Relaxed structures from a DFT study of interstitial H near the interface of amorphous Al2O3 on amorphous InGa3Zn2O8

They can include metastable forms and reference structures, such as a clean host or a free molecule. Learned potentials proposed many of the starting structures, and made any amorphous part.

A periodic cell (Al52Ga30HIn10O158Zn20, net moment 1 μB), relaxed in r2SCAN:
271
Lattice="11 0 0 0 11 0 0 0 25.3497" pbc="T T T"
Ga 8.361 3.92 0.228
O 7.869 9.388 0.201
O 0.28 9.908 0.274
In 2.503 3.904 0.445
Zn 7.575 0.344 0.725
Zn 3.6 0.671 0.684
O 5.588 7.192 0.678
Ga 9.581 9.095 0.921
Ga 5.532 5.236 0.96
Ga 3.439 7.348 0.993
O 3.676 5.473 1.147
O 8.948 5.48 1.134
O 5.78 3.199 1.201
O 1.516 7.732 1.183
In 10.987 6.194 1.256
O 8.975 2.831 1.599
O 2.985 2.281 1.668
Zn 10.916 2.859 1.701
O 3.286 10.083 1.707
O 0.351 0.979 1.766
Zn 1.429 9.709 1.904
O 8.974 10.561 2.121
O 6.259 0.355 2.172
O 0.801 4.451 2.3
O 9.854 7.803 2.314
Ga 6.022 2.099 2.617
O 5.997 5.516 2.79
Zn 8.289 6.406 2.75
O 3.927 7.81 2.772
O 7.24 8.006 3.058
Ga 10.27 0.375 3.169
Zn 8.699 3.671 3.28
Ga 5.615 7.289 3.346
Ga 3.84 9.848 3.434
Ga 2.808 2.003 3.452
In 7.274 10.017 3.467
O 0.362 9.825 3.595
O 0.921 6.706 3.83
O 4.629 2.54 3.856
O 7.271 2.467 3.923
Zn 4.76 4.58 3.899
Ga 10.687 8.066 3.957
O 2.85 0.328 4.112
Ga 1.252 4.8 4.063
O 9.989 1.884 4.258
O 8.712 5.253 4.29
Zn 2.764 7.128 4.296
O 5.406 9.745 4.383
O 1.739 2.941 4.569
O 3.087 5.214 4.664
O 8.667 10.692 4.907
O 2.936 8.896 5.022
Zn 1.591 10.331 5.121
Ga 8.289 1.533 5.196
O 5.167 7.207 5.166
Ga 5.452 2.451 5.564
O 5.877 4.258 5.612
O 10.026 8 5.639
O 0.497 4.699 5.804
Zn 10.681 2.907 5.857
Ga 4.603 8.835 5.964
O 6.623 1.133 6.069
In 7.796 4.995 6.192
Zn 4.786 5.848 6.414
O 8.726 2.872 6.493
In 2.418 3.87 6.525
Zn 10.726 6.319 6.585
O 4.008 2.419 6.731
In 9.111 9.582 6.692
O 0.544 10.289 6.691
O 4.512 10.434 6.979
O 7.07 9.161 7.189
Ga 6.293 10.812 7.348
O 0.93 2.458 7.429
O 9.17 5.741 7.493
O 1.315 7.031 7.473
Zn 1.529 0.604 7.689
O 6.308 5.988 7.651
O 3.629 5.08 7.755
O 4.204 8.025 7.765
Ga 0.831 8.728 7.761
O 8.82 0.256 8.085
Ga 4.41 1.905 8.446
In 8.014 2.228 8.477
O 10.098 8.85 8.492
O 6.1 1.155 8.676
Zn 2.866 6.697 8.699
Ga 3.842 9.761 8.655
In 6.175 7.816 8.753
O 3.112 0.714 8.88
Ga 5.428 4.82 8.944
O 2.019 9.478 8.897
O 7.104 3.991 9.145
Ga 0.348 2.722 9.198
Zn 8.747 5.125 9.243
O 9.635 3.23 9.544
O 5.45 9.672 9.636
O 0.205 0.879 9.744
O 4.482 3.276 9.665
O 1.584 3.949 9.832
Ga 9.556 10.922 9.791
Ga 9.48 7.905 9.937
O 4.838 6.303 9.953
O 7.748 7.342 10.01
Zn 1.835 10.984 10.305
O 9.99 6.217 10.449
Zn 6.304 0.197 10.51
O 8.176 0.997 10.588
O 2.086 6.901 10.635
Ga 3.061 3.346 10.813
O 9.78 9.47 11.018
In 0.711 5.386 11.187
O 2.945 9.792 11.296
O 2.441 1.739 11.502
In 9.144 2.598 11.653
Zn 7.864 6.27 11.725
Ga 4.432 6.371 11.745
Ga 2.171 8.277 11.883
O 5.298 0.992 12.021
O 3.554 4.665 12.041
O 10.98 3.527 12.079
O 8.127 4.402 12.19
Zn 3.611 0.188 12.418
O 6.085 6.841 12.441
O 10.273 1.062 12.837
Ga 1.05 1.549 12.757
Ga 9.845 9.108 12.864
O 3.506 7.491 12.964
O 8.519 7.803 13.012
O 0.629 8.344 13.02
Ga 6.218 1.844 13.279
O 0.657 5.646 13.315
O 1.96 0.059 13.495
Ga 6.753 8.203 13.522
O 8.003 2.065 13.672
O 5.961 3.567 13.843
Al 0.15 4.054 13.835
Zn 4.109 4.151 13.759
O 6.589 10.015 13.763
Al 7.826 4.053 13.889
O 1.376 2.782 14.04
Al 0.713 7.072 14.283
O 9.709 10.022 14.475
Ga 9.484 0.94 14.593
O 9.54 3.985 14.607
O 7.503 5.583 14.834
Al 3.77 7.519 14.783
O 4.223 5.718 15.015
H 4.46 0.868 15.088
O 5.36 1.26 15.149
O 5.795 7.628 15.106
O 3.433 9.321 15.11
Al 2.043 10.469 15.123
O 2.12 6.849 15.273
Al 6.58 10.746 15.315
O 10.366 7.291 15.368
O 3.306 3.466 15.526
Al 5.889 5.832 15.652
Al 8.793 6.514 15.738
Al 1.526 2.51 15.81
O 8.067 0.425 15.924
O 10.601 1.896 15.911
O 0.843 4.303 15.877
Al 2.53 5.17 15.853
O 2.444 0.967 15.997
Al 10 9.003 15.98
O 0.732 9.681 16.043
O 8.3 8.242 16.105
Al 4.787 2.853 16.261
Al 9.89 3.584 16.389
O 5.789 9.803 16.533
O 5.856 4.192 16.557
Al 6.644 8.218 16.781
Al 4.123 9.342 16.77
O 9.074 5.204 16.939
O 8.159 2.898 16.963
O 4.141 7.637 17.05
O 6.773 6.4 17.198
Al 7.412 4.464 17.383
Al 8.041 1.24 17.508
O 2.665 5.306 17.601
O 2.974 10.216 17.649
O 4.41 1.983 17.686
O 1.657 2.57 17.748
Al 1.228 9.638 17.775
Al 2.787 1.037 17.93
O 10.287 9.139 18.093
O 10.435 3.489 18.197
Al 2.953 6.973 18.164
O 1.502 7.971 18.229
O 6.621 0.624 18.348
Al 1.292 4.345 18.349
O 9.463 0.837 18.475
Al 0.027 1.816 18.518
O 6.956 8.557 18.499
O 1.005 0.236 18.565
O 0.232 5.75 18.586
Al 9.578 5.082 18.967
Al 7.361 6.855 18.972
Al 10.862 7.453 18.962
O 7.63 4.805 19.103
O 9.108 6.892 19.096
Al 5.241 1.564 19.238
Al 9.56 10.271 19.343
Al 6.471 10.061 19.443
O 4.796 9.364 19.625
O 3.496 0.949 19.672
O 3.553 6.799 19.789
O 6.082 2.913 20.138
O 1.981 4.254 20.07
O 6.053 6.446 20.099
O 0.577 1.918 20.232
O 8.078 10.139 20.236
Al 1.091 0.173 20.474
Al 6.239 4.703 20.542
O 5.8 0.465 20.639
Al 4.996 7.844 20.629
O 2.194 9.756 20.577
O 9.899 4.713 20.68
O 0.296 7.507 20.68
Al 3.873 10.473 20.685
Al 3.038 5.498 20.838
O 10.552 10.336 20.763
Al 1.397 3.042 21.254
O 4.465 4.591 21.38
Al 6.677 1.812 21.505
Al 1.827 8.171 21.541
O 6.364 8.646 21.529
Al 0.147 5.841 21.557
O 1.905 6.263 21.943
O 3.692 8.239 21.877
Al 7.721 9.608 21.897
O 8.355 2.361 21.969
O 7.285 4.891 22.033
Al 8.969 4.226 22.148
O 1.107 0.43 22.265
O 2.778 2.46 22.253
O 0.51 3.994 22.406
O 4.004 10.945 22.484
Al 10.727 10.2 22.594
Al 4.219 3.401 22.673
O 9.2 9.073 22.715
O 7.199 0.136 22.842
O 5.713 2.471 22.847
O 9.863 6.046 22.768
O 0.917 8.852 23.034
Al 2.574 0.839 23.054
Al 6.655 5.779 23.444
O 5.085 6.405 23.357
Al 8.551 1.402 23.477
Al 4.291 7.92 23.482
Al 5.466 10.825 23.527
Al 9.326 7.488 23.554
O 10.04 0.495 23.872
O 9.326 3.76 23.938
O 7.651 7.132 24.029
Al 0.092 3.973 24.085
O 5.475 9.153 24.112
O 4.1 3.503 24.428
O 2.962 8.024 24.626
O 2.156 0.557 24.701
Al 5.756 2.61 24.776
O 6.69 4.595 24.822
Al 1.133 8.402 24.784
O 5.166 0.879 24.899
O 7.581 1.931 24.87
O 0.967 5.182 24.996
O 10.347 7.715 24.983
O 0.564 2.602 25.09
Al 6.655 8.214 25.066
Al 0.451 0.759 25.246

A periodic cell (Al52Ga30HIn10O158Zn20, charge -1), relaxed in r2SCAN:
271
Lattice="11 0 0 0 11 0 0 0 25.3497" pbc="T T T"
Ga 8.365 3.884 0.228
O 7.864 9.356 0.237
O 0.279 9.889 0.283
In 2.507 3.886 0.432
Zn 7.568 0.309 0.71
Zn 3.588 0.673 0.675
O 5.64 7.182 0.791
Ga 9.584 9.069 0.937
Ga 5.54 5.217 0.958
Ga 3.408 7.324 1.009
O 5.766 3.165 1.202
O 8.944 5.444 1.166
O 3.682 5.457 1.151
O 1.498 7.713 1.204
In 10.974 6.169 1.259
O 8.976 2.801 1.61
O 2.974 2.281 1.685
Zn 10.927 2.846 1.703
O 3.285 10.098 1.725
O 0.353 0.962 1.763
Zn 1.433 9.711 1.906
O 8.99 10.535 2.142
O 6.282 0.328 2.179
O 0.773 4.447 2.345
O 9.874 7.78 2.346
Ga 6.043 2.072 2.612
O 6.011 5.474 2.797
Zn 8.311 6.388 2.782
O 3.918 7.811 2.772
O 7.269 7.979 3.129
Ga 10.292 0.355 3.178
Zn 8.7 3.657 3.278
Ga 5.622 7.266 3.274
Ga 3.846 9.847 3.445
Ga 2.826 1.998 3.469
In 7.299 9.998 3.481
O 0.394 9.82 3.624
O 7.29 2.422 3.933
O 4.658 2.512 3.867
Zn 4.787 4.547 3.912
O 0.973 6.705 3.886
Ga 10.732 8.055 3.977
O 2.86 0.327 4.13
Ga 1.276 4.798 4.094
O 10.031 1.855 4.281
O 8.739 5.22 4.307
Zn 2.823 7.116 4.339
O 5.421 9.766 4.384
O 1.76 2.932 4.596
O 3.122 5.186 4.669
O 8.705 10.667 4.918
O 2.965 8.902 5.04
O 5.152 7.209 5.123
Ga 8.335 1.509 5.208
Zn 1.624 10.338 5.171
Ga 5.519 2.422 5.561
O 5.94 4.232 5.615
O 10.068 7.987 5.657
O 0.55 4.696 5.85
Zn 10.736 2.891 5.891
Ga 4.643 8.845 5.958
O 6.683 1.111 6.105
In 7.849 4.98 6.224
Zn 4.846 5.838 6.376
O 8.78 2.858 6.486
In 2.458 3.832 6.554
Zn 10.799 6.332 6.644
O 4.077 2.414 6.731
In 9.19 9.577 6.705
O 0.627 10.267 6.758
O 4.574 10.437 6.985
O 7.151 9.154 7.204
Ga 6.35 10.789 7.411
O 0.984 2.442 7.468
O 9.23 5.723 7.499
O 1.385 7.058 7.534
O 6.353 6.008 7.615
O 3.691 5.073 7.714
O 4.259 8.047 7.77
Zn 1.484 0.565 7.907
Ga 0.923 8.748 7.879
O 8.918 0.265 8.064
Ga 4.482 1.917 8.446
In 8.088 2.22 8.471
O 10.16 8.883 8.514
O 6.172 1.183 8.685
Zn 2.979 6.69 8.691
Ga 3.905 9.78 8.67
In 6.23 7.81 8.759
O 3.216 0.715 8.917
Ga 5.495 4.818 8.922
O 2.094 9.51 9.039
O 7.173 4.002 9.072
Ga 0.424 2.74 9.267
Zn 8.835 5.155 9.294
O 9.689 3.224 9.506
O 5.569 9.724 9.574
O 0.343 0.849 9.715
O 4.537 3.293 9.655
O 1.676 4.011 9.749
Ga 9.663 10.942 9.777
O 4.894 6.283 9.915
O 7.839 7.258 9.953
Ga 9.543 7.92 9.95
O 10.226 6.279 10.278
Zn 2.18 0.121 10.545
O 8.257 1.012 10.536
Zn 6.301 0.295 10.561
O 2.327 6.945 10.69
Ga 3.106 3.354 10.803
O 9.788 9.492 11.007
In 0.863 5.441 11.144
O 3.212 9.779 11.45
O 2.347 1.846 11.478
In 9.16 2.618 11.631
Ga 4.274 6.416 11.687
Zn 7.69 6.387 11.754
O 10.985 3.587 11.915
O 5.312 1.075 12.021
O 3.469 4.687 12.025
Ga 2.233 8.355 11.972
O 8.29 4.593 12.092
O 5.934 7.028 12.318
O 10.315 1.115 12.849
Ga 1.139 1.518 12.86
O 8.33 7.998 12.943
Ga 9.804 9.135 12.859
Zn 4.133 10.652 12.949
O 0.603 8.352 12.964
O 3.41 7.406 13.07
O 0.659 5.656 13.245
Ga 6.168 2.046 13.285
O 2.067 0.06 13.491
O 8.031 2.232 13.512
O 6.002 3.871 13.465
Ga 6.553 8.309 13.524
Al 0.043 4.074 13.628
Zn 4.111 4.21 13.759
Al 7.841 4.184 13.758
O 5.999 10.077 13.767
O 1.241 2.872 14.076
Al 0.729 7.065 14.236
O 9.66 10.049 14.446
Ga 9.361 0.978 14.566
O 9.554 4.107 14.574
O 7.502 5.642 14.778
Al 3.676 7.463 14.929
O 5.627 1.693 15.028
O 3.24 9.21 14.982
O 4.202 5.708 15.065
O 5.799 7.615 15.106
Al 1.985 10.479 15.132
O 10.327 7.295 15.229
O 2.031 6.733 15.314
Al 6.114 10.972 15.364
O 3.265 3.449 15.483
Al 5.888 5.823 15.629
H 4.372 0.031 15.67
Al 8.811 6.483 15.699
O 7.893 0.427 15.782
Al 1.387 2.522 15.848
O 10.473 1.926 15.874
Al 2.53 5.106 15.906
Al 9.963 8.987 15.93
O 0.664 9.644 16.031
O 2.162 0.964 16.051
O 8.335 8.179 16.138
Al 4.779 2.783 16.167
O 0.836 4.276 16.169
Al 9.842 3.598 16.391
O 5.837 4.176 16.479
Al 4.144 9.546 16.55
O 5.902 9.734 16.609
Al 6.679 8.194 16.783
O 8.128 2.894 16.936
O 9.03 5.203 16.931
O 4.033 7.758 16.909
O 6.716 6.375 17.209
Al 8.005 1.207 17.387
Al 7.359 4.438 17.367
O 4.354 1.982 17.642
O 2.709 5.334 17.637
O 2.933 10.194 17.602
O 1.589 2.532 17.823
Al 1.198 9.617 17.758
Al 2.729 1.019 17.886
Al 2.965 7.04 18.113
O 10.252 9.098 18.121
O 10.337 3.455 18.232
Al 1.252 4.351 18.238
O 1.467 7.959 18.245
O 6.593 0.646 18.31
O 9.407 0.79 18.42
O 6.969 8.514 18.527
O 0.947 0.188 18.603
Al 10.974 1.801 18.558
O 0.193 5.731 18.598
Al 9.551 5.042 18.978
Al 7.342 6.817 18.971
Al 10.829 7.437 18.967
O 7.585 4.778 19.097
O 9.081 6.845 19.138
Al 5.195 1.575 19.188
Al 6.458 10.076 19.337
Al 9.52 10.244 19.332
O 3.471 0.935 19.643
O 4.827 9.357 19.679
O 3.557 6.831 19.757
O 1.954 4.244 20.032
O 6.022 2.924 20.127
O 6.043 6.438 20.122
O 8.021 10.107 20.236
O 0.522 1.881 20.277
Al 1.056 0.134 20.478
Al 6.214 4.701 20.532
O 5.777 0.481 20.614
Al 4.993 7.836 20.65
O 2.199 9.741 20.607
O 9.866 4.683 20.703
O 0.266 7.501 20.691
Al 3.874 10.492 20.665
Al 3.013 5.496 20.762
O 10.502 10.316 20.775
Al 1.387 3.041 21.215
O 4.435 4.616 21.39
Al 6.628 1.826 21.47
Al 0.129 5.823 21.538
Al 1.819 8.14 21.532
O 6.326 8.549 21.68
O 1.892 6.238 21.906
O 3.676 8.17 21.905
Al 7.68 9.559 21.889
O 8.313 2.333 21.977
O 7.258 4.872 22.044
O 2.764 2.432 22.232
Al 8.938 4.192 22.152
O 1.083 0.376 22.284
O 0.523 3.978 22.405
O 3.998 10.919 22.489
Al 10.701 10.158 22.589
Al 4.189 3.398 22.657
O 9.171 9.046 22.725
O 5.691 2.47 22.843
O 9.876 6.031 22.787
O 7.174 0.079 22.865
Al 2.558 0.813 23.037
O 0.894 8.809 23.046
Al 8.504 1.331 23.458
Al 6.65 5.758 23.46
O 5.072 6.369 23.519
Al 4.286 7.894 23.5
Al 5.45 10.779 23.537
Al 9.32 7.467 23.558
O 10.012 0.464 23.885
O 9.319 3.763 23.943
Al 0.087 3.968 24.071
O 7.655 7.095 24.066
O 5.439 9.129 24.19
O 4.083 3.478 24.423
O 2.147 0.56 24.699
O 2.95 8.006 24.652
Al 5.747 2.588 24.762
O 6.694 4.562 24.838
Al 1.121 8.38 24.789
O 5.162 0.859 24.901
O 7.576 1.905 24.868
O 0.965 5.162 25.013
O 10.331 7.695 25.007
O 0.545 2.594 25.095
Al 6.649 8.18 25.088
Al 0.434 0.746 25.23

A periodic cell (Al52Ga30HIn10O158Zn20, net moment 1 μB), relaxed in r2SCAN:
271
Lattice="11 0 0 0 11 0 0 0 25.3497" pbc="T T T"
Ga 8.36 3.895 0.235
O 7.862 9.364 0.229
O 0.276 9.892 0.285
In 2.508 3.89 0.437
Zn 7.558 0.317 0.719
Zn 3.597 0.665 0.682
O 5.612 7.183 0.75
Ga 9.58 9.076 0.931
Ga 5.536 5.222 0.965
Ga 3.426 7.329 1.008
O 5.781 3.177 1.212
O 3.678 5.457 1.16
O 8.941 5.453 1.166
O 1.505 7.714 1.198
In 10.974 6.176 1.251
O 8.971 2.81 1.618
O 2.982 2.277 1.679
Zn 10.917 2.854 1.698
O 3.285 10.089 1.726
O 0.351 0.972 1.765
Zn 1.434 9.695 1.904
O 8.976 10.541 2.142
O 6.267 0.338 2.186
O 0.778 4.449 2.326
O 9.859 7.784 2.331
Ga 6.031 2.082 2.625
O 6 5.491 2.805
Zn 8.296 6.39 2.778
O 3.916 7.805 2.784
O 7.252 7.982 3.12
Ga 10.28 0.365 3.165
Zn 8.685 3.663 3.284
Ga 5.611 7.272 3.323
Ga 3.841 9.845 3.45
Ga 2.815 1.999 3.46
In 7.281 9.999 3.478
O 0.372 9.819 3.604
O 7.272 2.439 3.949
O 4.64 2.527 3.87
Zn 4.767 4.563 3.914
O 0.944 6.705 3.874
Ga 10.704 8.059 3.964
O 2.856 0.33 4.129
Ga 1.258 4.799 4.079
O 10.004 1.849 4.283
O 8.715 5.225 4.316
Zn 2.788 7.123 4.337
O 5.409 9.754 4.396
O 1.746 2.934 4.582
O 3.099 5.196 4.682
O 8.659 10.67 4.932
O 2.943 8.902 5.043
Zn 1.595 10.335 5.132
Ga 8.306 1.511 5.218
O 5.142 7.207 5.158
Ga 5.483 2.437 5.57
O 5.898 4.248 5.629
O 10.031 7.988 5.642
O 0.516 4.689 5.827
Zn 10.705 2.895 5.863
Ga 4.616 8.841 5.976
O 6.648 1.131 6.117
In 7.809 4.974 6.224
Zn 4.799 5.85 6.415
O 8.757 2.849 6.509
In 2.44 3.857 6.532
Zn 10.746 6.318 6.599
O 4.041 2.425 6.742
In 9.123 9.562 6.7
O 0.553 10.287 6.698
O 4.534 10.435 6.993
O 7.087 9.152 7.203
O 0.957 2.451 7.443
Ga 6.31 10.8 7.397
O 9.195 5.72 7.5
O 1.35 7.042 7.453
O 6.314 6.001 7.65
Zn 1.508 0.581 7.759
O 3.639 5.082 7.754
O 4.217 8.034 7.79
Ga 0.862 8.729 7.768
O 8.85 0.239 8.089
Ga 4.439 1.912 8.457
In 8.042 2.21 8.494
O 10.123 8.827 8.473
O 6.124 1.164 8.703
Zn 2.88 6.696 8.715
Ga 3.861 9.774 8.674
In 6.186 7.814 8.774
O 3.144 0.724 8.888
Ga 5.447 4.824 8.945
O 2.03 9.514 8.905
O 7.127 3.991 9.085
Ga 0.375 2.735 9.212
Zn 8.775 5.123 9.269
O 9.658 3.219 9.546
O 5.5 9.701 9.616
O 0.253 0.869 9.706
O 4.5 3.289 9.668
O 1.609 3.965 9.822
Ga 9.595 10.93 9.794
Ga 9.518 7.9 9.93
O 4.863 6.294 9.967
O 7.791 7.32 9.979
Zn 1.907 0.025 10.358
O 10.059 6.22 10.398
Zn 6.317 0.225 10.562
O 8.217 1.004 10.565
O 2.084 6.934 10.61
Ga 3.078 3.361 10.822
O 9.815 9.472 10.99
In 0.748 5.393 11.208
O 3.018 9.811 11.315
O 2.432 1.748 11.476
In 9.169 2.59 11.682
Zn 7.883 6.308 11.737
Ga 4.471 6.36 11.775
Ga 2.213 8.294 11.881
O 3.526 4.696 12.038
O 5.353 0.996 12.056
O 0.019 3.518 12.081
O 8.224 4.454 12.134
O 6.114 6.893 12.411
Zn 3.678 0.188 12.522
O 10.289 1.034 12.805
Ga 1.056 1.554 12.764
Ga 9.877 9.117 12.849
O 3.52 7.482 12.956
O 8.536 7.834 12.967
O 0.656 8.342 12.998
H 3.74 2.389 13.281
O 0.664 5.653 13.307
Ga 6.188 1.877 13.406
O 1.967 0.06 13.479
Ga 6.773 8.231 13.541
O 8.041 2.103 13.62
O 6.019 3.694 13.67
Zn 4.09 4.038 13.757
Al 7.852 4.093 13.825
O 6.602 10.023 13.779
Al 0.171 4.065 13.861
O 1.381 2.774 14.048
Al 0.732 7.079 14.283
O 9.729 10.02 14.446
Ga 9.457 0.936 14.579
O 9.548 4.016 14.595
O 7.525 5.61 14.785
Al 3.776 7.498 14.788
O 4.218 5.673 14.957
O 5.553 1.361 15.126
O 5.777 7.599 15.08
O 3.404 9.303 15.078
Al 2.037 10.474 15.117
O 2.131 6.824 15.27
O 10.367 7.288 15.346
Al 6.509 10.836 15.311
O 3.314 3.43 15.567
Al 5.892 5.771 15.594
Al 8.803 6.495 15.725
Al 1.522 2.506 15.824
O 8.098 0.366 15.918
O 10.575 1.903 15.883
O 0.854 4.302 15.858
Al 2.56 5.142 15.853
O 2.343 0.943 16.042
Al 9.982 9.001 15.958
O 0.722 9.657 16.03
O 8.292 8.213 16.082
Al 4.835 2.689 16.178
Al 9.861 3.565 16.381
O 5.861 4.122 16.472
O 5.779 9.798 16.509
Al 6.619 8.202 16.733
Al 4.111 9.356 16.72
O 9.053 5.186 16.931
O 8.162 2.875 16.959
O 4.122 7.643 17.014
O 6.737 6.364 17.168
Al 7.378 4.43 17.359
Al 8.054 1.212 17.478
O 2.658 5.309 17.602
O 4.402 1.94 17.672
O 2.976 10.192 17.656
O 1.641 2.572 17.766
Al 1.221 9.629 17.76
Al 2.777 1.022 17.915
Al 2.95 6.979 18.148
O 10.273 9.127 18.093
O 10.419 3.477 18.192
O 1.488 7.963 18.228
O 6.628 0.616 18.333
Al 1.289 4.341 18.346
O 9.456 0.823 18.487
Al 0.02 1.809 18.529
O 6.931 8.537 18.459
O 0.998 0.218 18.575
O 0.218 5.737 18.593
Al 9.558 5.065 18.949
Al 7.338 6.836 18.927
Al 10.845 7.444 18.95
O 7.603 4.785 19.083
O 9.087 6.874 19.077
Al 5.23 1.559 19.221
Al 9.547 10.25 19.343
Al 6.471 10.063 19.377
O 3.487 0.941 19.677
O 4.822 9.353 19.665
O 3.548 6.799 19.78
O 6.057 2.915 20.137
O 1.978 4.243 20.071
O 6.051 6.443 20.09
O 0.568 1.902 20.244
O 8.053 10.071 20.227
Al 1.085 0.154 20.473
Al 6.238 4.703 20.529
O 5.808 0.466 20.63
Al 5 7.83 20.646
O 2.2 9.742 20.594
O 9.874 4.706 20.674
O 0.276 7.507 20.674
Al 3.877 10.476 20.682
Al 3.029 5.495 20.825
O 10.537 10.326 20.769
Al 1.394 3.032 21.251
O 4.458 4.605 21.397
Al 6.66 1.82 21.491
Al 0.125 5.837 21.533
Al 1.819 8.152 21.536
O 6.342 8.571 21.634
O 1.882 6.246 21.93
O 3.681 8.188 21.894
Al 7.698 9.565 21.896
O 8.341 2.342 21.981
O 7.275 4.88 22.037
Al 8.964 4.214 22.151
O 1.101 0.406 22.272
O 2.773 2.45 22.261
O 0.488 3.971 22.401
O 4.006 10.927 22.491
Al 10.718 10.178 22.591
Al 4.214 3.397 22.674
O 9.19 9.055 22.721
O 9.862 6.037 22.767
O 7.193 0.094 22.858
O 5.707 2.462 22.852
O 0.908 8.829 23.041
Al 2.571 0.822 23.051
Al 8.527 1.352 23.47
Al 6.654 5.761 23.454
O 5.078 6.38 23.458
Al 4.288 7.902 23.496
Al 5.464 10.795 23.537
Al 9.321 7.472 23.556
O 10.032 0.473 23.88
O 9.319 3.772 23.952
Al 0.086 3.964 24.08
O 7.654 7.106 24.057
O 5.453 9.136 24.163
O 4.1 3.485 24.435
O 2.956 8.009 24.646
O 2.152 0.55 24.705
Al 5.758 2.594 24.776
O 6.691 4.572 24.837
Al 1.127 8.385 24.787
O 5.171 0.862 24.908
O 7.584 1.91 24.875
O 0.968 5.165 25.005
O 10.339 7.697 24.995
O 0.555 2.592 25.095
Al 6.648 8.187 25.082
Al 0.443 0.747 25.239
